Relaxed crystal structures

HfO2 (P21/c), no spin, relaxed in r2SCAN+rVV10:
{"group": "P2_1/c", "cell": {"a": 5.09, "b": 5.184, "c": 5.26, "beta": 99.27}, "sites": [["Hf", "4e", 0.2767, 0.0414, 0.2083], ["O", "4e", 0.074, 0.3414, 0.3373], ["O", "4e", 0.4465, 0.7586, 0.4805]]}
